Relaxed surfaces of Ta14Hf4Re16Bi4Li (Cm)

Miller indices refer to the conventional cell with roughly a = 6.4 Å, b = 6.4 Å, c = 34.8 Å, beta = 92.6°. A slab's termination, or an adsorbate's site, needn't be the most stable one. Unless it was free, the lattice is the bulk crystal's, which may come from another functional.

A (111) slab (12 Bi, 12 Hf, 3 Li, 48 Re and 42 Ta atoms), relaxed in r2SCAN with the first 59 atoms held:
117
Lattice="4.5271 0 0 -1.124 35.3693 0 0 0 30.2475" pbc="T T F"
Ta 1.139 35.01 11.772
Bi 2.263 14.904 11.948
Re 0 1.208 12.026
Hf 3.403 22.059 11.969
Re 1.139 23.687 12.232
Ta 2.263 2.784 12.281
Re 0 4.344 12.534
Ta 3.403 25.226 12.481
Re 1.139 26.82 12.739
Ta 2.263 5.926 12.789
Re 0 7.469 13.039
Ta 3.403 28.364 12.989
Re 1.139 29.945 13.245
Ta 2.263 9.064 13.297
Re -0.001 10.6 13.546
Ta 3.403 31.505 13.498
Hf 2.262 12.235 13.81
Bi 3.403 19.369 13.827
Re 1.139 33.082 13.753
Ta 3.403 34.649 14.007
Bi -0.002 14.542 14.183
Hf 1.139 21.688 14.202
Re 2.263 0.846 14.26
Ta 0 2.422 14.515
Re 3.403 23.326 14.467
Ta 1.139 24.864 14.716
Re 2.263 3.983 14.768
Ta 0 5.564 15.024
Re 3.402 26.458 14.974
Ta 1.139 28.002 15.224
Re 2.263 7.108 15.274
Ta 0 8.702 15.532
Re 3.402 29.583 15.48
Li 3.404 16.874 15.718
Ta 1.139 31.144 15.732
Re 2.263 10.239 15.78
Hf 0 11.873 16.046
Re 3.403 32.72 15.987
Bi 1.139 19.007 16.061
Ta 1.139 34.287 16.241
Bi 2.262 14.181 16.417
Hf 3.403 21.335 16.438
Re -0.001 0.484 16.495
Ta 2.263 2.061 16.75
Re 1.139 22.964 16.701
Re -0.001 3.621 17.002
Ta 3.402 24.503 16.95
Re 1.139 26.096 17.208
Ta 2.263 5.202 17.258
Re -0.001 6.746 17.508
Ta 3.402 27.641 17.458
Re 1.139 29.221 17.714
Ta 2.263 8.34 17.766
Re -0.001 9.877 18.015
Ta 3.402 30.782 17.967
Re 1.139 32.358 18.222
Hf 2.262 11.512 18.279
Bi 3.402 18.646 18.295
Ta 3.402 33.925 18.476
Hf 3.405 23.385 7.203
Re 1.14 24.727 7.825
Ta 3.403 26.193 8.084
Re 1.14 27.685 8.402
Ta 3.403 29.211 8.59
Bi 3.411 20.851 8.846
Re 1.14 30.717 8.916
Ta 3.403 32.278 9.08
Re 1.139 33.812 9.423
Hf 1.142 22.61 9.527
Ta 0 0.018 9.587
Bi 0.003 14.872 9.749
Re 2.263 1.562 9.932
Re 3.405 24.129 9.931
Ta 0 3.142 10.09
Ta 1.14 25.67 10.261
Re 2.263 4.685 10.425
Re 3.403 27.24 10.538
Ta 0 6.253 10.598
Ta 1.139 28.789 10.778
Re 2.264 7.782 10.907
Li 3.882 17.462 10.988
Re 3.403 30.348 11.04
Ta 0 9.337 11.108
Ta 1.139 31.903 11.269
Re 2.263 10.796 11.38
Bi 1.159 19.9 11.431
Hf -0.004 12.404 11.457
Re 3.403 33.458 11.539
Re 2.263 0.109 18.709
Hf 1.142 21.151 18.795
Bi -0.027 13.68 18.864
Re 3.403 22.762 18.861
Ta -0.001 1.668 18.98
Ta 1.139 24.225 19.14
Re 2.263 3.221 19.209
Re 3.401 25.782 19.339
Ta -0.001 4.785 19.474
Ta 1.139 27.312 19.649
Re 2.263 6.328 19.715
Re 3.403 28.882 19.822
Ta -0.001 7.905 19.987
Li 1.89 15.815 20.079
Ta 1.139 30.426 20.157
Re 2.262 9.436 20.281
Re 3.402 32.006 20.316
Bi 1.149 18.657 20.485
Hf -0.001 11.004 20.701
Ta 1.139 33.552 20.661
Re 3.403 35.129 20.825
Ta 2.263 1.296 21.167
Re -0.001 2.859 21.333
Bi 2.262 12.982 21.42
Ta 2.263 4.372 21.662
Re -0.001 5.902 21.849
Ta 2.262 7.407 22.16
Re -0.001 8.883 22.404
Hf 2.263 10.304 22.895

A (111) slab (20 Bi, 20 Hf, 5 Li, 80 Re and 70 Ta atoms), relaxed in r2SCAN with the first 59 atoms held:
195
Lattice="4.5271 0 0 -1.124 35.3693 0 0 0 39.1854" pbc="T T F"
Ta 1.139 34.287 16.241
Bi 2.262 14.181 16.417
Hf 3.403 21.335 16.438
Re -0.001 0.484 16.495
Ta 2.263 2.061 16.75
Re 1.139 22.964 16.701
Re -0.001 3.621 17.002
Ta 3.402 24.503 16.95
Re 1.139 26.096 17.208
Ta 2.263 5.202 17.258
Re -0.001 6.746 17.508
Ta 3.402 27.641 17.458
Re 1.139 29.221 17.714
Ta 2.263 8.34 17.766
Re -0.001 9.877 18.015
Ta 3.402 30.782 17.967
Re 1.139 32.358 18.222
Hf 2.262 11.512 18.279
Bi 3.402 18.646 18.295
Ta 3.402 33.925 18.476
Re 2.263 0.123 18.729
Bi -0.003 13.819 18.652
Hf 1.139 20.964 18.671
Re 3.402 22.602 18.936
Ta -0.001 1.699 18.984
Re 2.263 3.259 19.237
Ta 1.139 24.141 19.185
Re 3.402 25.735 19.443
Ta -0.001 4.841 19.493
Re 2.263 6.384 19.743
Ta 1.139 27.279 19.693
Re 3.402 28.86 19.949
Ta 0 7.979 20.001
Re 2.263 9.515 20.249
Li 3.404 16.151 20.187
Ta 1.139 30.42 20.201
Hf 0 11.15 20.515
Bi 1.139 18.284 20.53
Re 3.402 31.996 20.456
Ta 1.139 33.563 20.71
Bi 2.262 13.457 20.886
Hf 3.402 20.612 20.907
Re 3.402 35.13 20.964
Ta 2.263 1.337 21.219
Re 1.139 22.241 21.17
Ta 3.402 23.78 21.419
Re -0.001 2.898 21.471
Ta 2.263 4.479 21.727
Re 1.138 25.373 21.677
Ta 3.402 26.917 21.927
Re -0.001 6.023 21.977
Ta 2.263 7.617 22.235
Re 1.138 28.498 22.183
Ta 3.402 30.059 22.436
Re -0.001 9.154 22.484
Hf 2.262 10.789 22.747
Re 1.139 31.635 22.691
Bi 3.402 17.922 22.764
Ta 3.402 33.202 22.945
Hf 3.401 23.467 7.163
Re 1.136 24.808 7.787
Ta 3.401 26.264 8.082
Re 1.138 27.747 8.413
Ta 3.402 29.259 8.627
Bi 3.407 20.857 8.704
Re 1.138 30.748 8.947
Ta 3.402 32.301 9.122
Bi 0.025 14.421 9.159
Hf 1.138 22.671 9.442
Re 1.139 33.826 9.45
Ta -0.001 0.02 9.621
Re 3.401 24.189 9.884
Re 2.263 1.559 9.951
Ta 0 3.125 10.118
Ta 1.137 25.72 10.252
Re 2.263 4.661 10.441
Ta 0 6.201 10.621
Re 3.401 27.281 10.554
Li 0.223 16.976 10.656
Ta 1.138 28.821 10.816
Re 2.263 7.719 10.916
Ta 0.001 9.252 11.098
Re 3.402 30.374 11.079
Bi 1.129 19.935 11.168
Re 2.266 10.712 11.308
Hf 0.005 12.284 11.271
Bi 2.296 14.704 11.301
Ta 1.138 31.924 11.314
Re 3.402 33.475 11.571
Hf 3.393 22.121 11.847
Ta 1.139 35.032 11.803
Re -0.001 1.213 12.067
Re 1.136 23.718 12.152
Ta 2.263 2.773 12.303
Ta 3.401 25.248 12.479
Re 0 4.32 12.569
Ta 2.263 5.887 12.814
Re 1.138 26.842 12.756
Ta 3.401 28.392 13.037
Re 0 7.424 13.067
Ta 2.264 9.018 13.299
Re 1.138 29.969 13.292
Re 0.001 10.556 13.503
Bi 3.402 19.414 13.515
Ta 3.402 31.529 13.548
Hf 2.263 12.216 13.616
Re 1.139 33.095 13.79
Bi 0.013 14.362 13.902
Ta 3.402 34.659 14.038
Hf 1.135 21.692 14.134
Re 2.263 0.852 14.286
Re 3.401 23.32 14.42
Ta 0 2.418 14.543
Ta 1.138 24.856 14.71
Re 2.263 3.979 14.792
Re 3.402 26.452 14.974
Ta 0 5.554 15.052
Ta 1.138 28.003 15.243
Re 2.263 7.112 15.29
Li 3.431 16.866 15.31
Re 3.402 29.586 15.5
Ta 0 8.706 15.55
Re 2.264 10.265 15.753
Ta 1.139 31.148 15.758
Bi 1.14 19.054 15.917
Hf -0.001 11.876 16.013
Re 3.402 32.723 16.004
Bi -0.013 13.095 23.24
Hf 1.138 20.231 23.169
Re 1.139 34.765 23.183
Ta -0.001 0.971 23.429
Re 3.402 21.849 23.433
Ta 1.139 23.407 23.637
Re 2.263 2.532 23.686
Ta -0.001 4.117 23.941
Re 3.402 25.004 23.897
Ta 1.139 26.562 24.135
Re 2.263 5.666 24.206
Re 3.402 28.138 24.395
Ta -0.001 7.269 24.471
Ta 1.139 29.701 24.644
Re 2.263 8.803 24.751
Re 3.402 31.268 24.901
Hf 0.002 10.434 25.043
Ta 1.139 32.832 25.15
Li 3.372 15.573 25.208
Bi 1.136 17.741 25.308
Re 3.402 34.396 25.399
Ta 2.262 0.595 25.641
Bi 2.256 12.705 25.611
Hf 3.404 19.888 25.575
Re 1.14 21.549 25.687
Re -0.001 2.154 25.896
Ta 3.403 23.089 25.888
Ta 2.262 3.732 26.148
Re 1.139 24.686 26.119
Re -0.001 5.281 26.418
Ta 3.402 26.227 26.373
Re 1.139 27.797 26.616
Ta 2.262 6.879 26.681
Ta 3.402 29.345 26.884
Re -0.001 8.42 27.014
Re 1.139 30.908 27.121
Hf 2.264 10.044 27.336
Ta 3.402 32.461 27.385
Re 1.138 34.019 27.618
Ta -0.001 0.205 27.876
Bi 3.41 17.341 27.888
Hf 1.144 19.805 27.937
Re 3.405 21.385 27.877
Bi -0.017 12.279 28.02
Re 2.262 1.753 28.111
Ta 1.14 22.849 28.088
Re 3.402 24.388 28.267
Ta -0.001 3.316 28.371
Re 2.262 4.847 28.628
Ta 1.139 25.909 28.562
Re 3.402 27.456 28.743
Ta -0.002 6.426 28.913
Ta 1.139 28.996 29.067
Re 2.261 7.935 29.226
Re 3.402 30.564 29.235
Li 1.711 14.642 29.503
Ta 1.138 32.108 29.565
Hf -0.004 9.56 29.666
Re 3.402 33.676 29.737
Bi 1.151 17.575 30.005
Ta 1.138 35.21 30.064
Re -0.002 1.397 30.24
Bi 2.247 11.667 30.456
Ta 2.262 2.902 30.56
Re -0.002 4.423 30.77
Ta 2.261 5.926 31.077
Re -0.002 7.393 31.347
Hf 2.26 8.854 31.764
